Relaxed crystal structures

ThFe4Al8 (I4/mmm), relaxed in r2SCAN:
{"group": "I4/mmm", "cell": {"a": 8.84, "c": 5.008}, "sites": [["Th", "2a", 0, 0, 0], ["Fe", "8f", 0.25, 0.25, 0.25], ["Al", "8i", 0.3477, 0, 0], ["Al", "8j", 0.275, 0.5, 0]]}

ThMn2Si2 (I4/mmm), relaxed in PBE:
{"group": "I4/mmm", "cell": {"a": 3.983, "c": 10.414}, "sites": [["Th", "2a", 0, 0, 0], ["Mn", "4d", 0, 0.5, 0.25], ["Si", "4e", 0, 0, 0.3756]]}

Li2ThMn4Ge4 (I4/mmm), relaxed in r2SCAN:
{"group": "I4/mmm", "cell": {"a": 4.11, "c": 23.88}, "sites": [["Th", "2a", 0, 0, 0], ["Li", "4e", 0, 0, 0.2918], ["Mn", "8g", 0, 0.5, 0.1167], ["Ge", "4e", 0, 0, 0.4465], ["Ge", "4e", 0, 0, 0.1775]]}

Ca2ThMn4Si4 (I4/mmm), relaxed in r2SCAN:
{"group": "I4/mmm", "cell": {"a": 4.107, "c": 25.034}, "sites": [["Th", "2a", 0, 0, 0], ["Ca", "4e", 0, 0, 0.2984], ["Mn", "8g", 0, 0.5, 0.1063], ["Si", "4e", 0, 0, 0.4506], ["Si", "4e", 0, 0, 0.1654]]}

Y2ThMn4Ge4 (I4/mmm), relaxed in r2SCAN:
{"group": "I4/mmm", "cell": {"a": 4.094, "c": 25.612}, "sites": [["Th", "2a", 0, 0, 0], ["Y", "4e", 0, 0, 0.2935], ["Mn", "8g", 0, 0.5, 0.1097], ["Ge", "4e", 0, 0, 0.4483], ["Ge", "4e", 0, 0, 0.1737]]}

Ca2ThMn4Ge4 (I4/mmm), relaxed in r2SCAN:
{"group": "I4/mmm", "cell": {"a": 4.158, "c": 25.561}, "sites": [["Th", "2a", 0, 0, 0], ["Ca", "4e", 0, 0, 0.2975], ["Mn", "8g", 0, 0.5, 0.1083], ["Ge", "4e", 0, 0, 0.449], ["Ge", "4e", 0, 0, 0.1694]]}

Ca2ThMn4Si4 (I4mm), relaxed in r2SCAN:
{"group": "I4mm", "cell": {"a": 4.103, "c": 25.049}, "sites": [["Ca", "2a", 0, 0, 0], ["Ca", "2a", 0, 0, 0.2986], ["Th", "2a", 0, 0, 0.7022], ["Mn", "4b", 0, 0.5, 0.1045], ["Mn", "4b", 0, 0.5, 0.8955], ["Si", "2a", 0, 0, 0.452], ["Si", "2a", 0, 0, 0.549], ["Si", "2a", 0, 0, 0.1651], ["Si", "2a", 0, 0, 0.8351]]}

Ca2ThMn4Si4 (Immm), relaxed in r2SCAN:
{"group": "Immm", "cell": {"a": 13.961, "b": 7.014, "c": 4.256}, "sites": [["Th", "2d", 0.5, 0, 0.5], ["Ca", "4e", 0.1225, 0, 0], ["Mn", "8n", 0.326, 0.1939, 0], ["Si", "4f", 0.2205, 0.5, 0], ["Si", "4h", 0, 0.1813, 0.5]]}
